Relaxed surfaces of AgAl3As2Te2 (P-4m2)

Miller indices refer to the conventional cell with roughly a = 4.2 Å, c = 12.5 Å. A slab's termination, or an adsorbate's site, needn't be the most stable one. Unless it was free, the lattice is the bulk crystal's, which may come from another functional.

A (001) slab (AgAl3As2Te2), relaxed in r2SCAN+rVV10 with the first 4 atoms held:
8
Lattice="4.1232 0 0 0 4.1232 0 0 0 24.9399" pbc="T T F"
As 0 2.062 10.178
Al 0 0 11.556
As 2.062 0 12.933
Al 2.062 2.062 14.308
Te 2.062 0 7.165
Al 2.062 2.062 8.755
Te 0 2.062 15.964
Ag 0 0 17.714
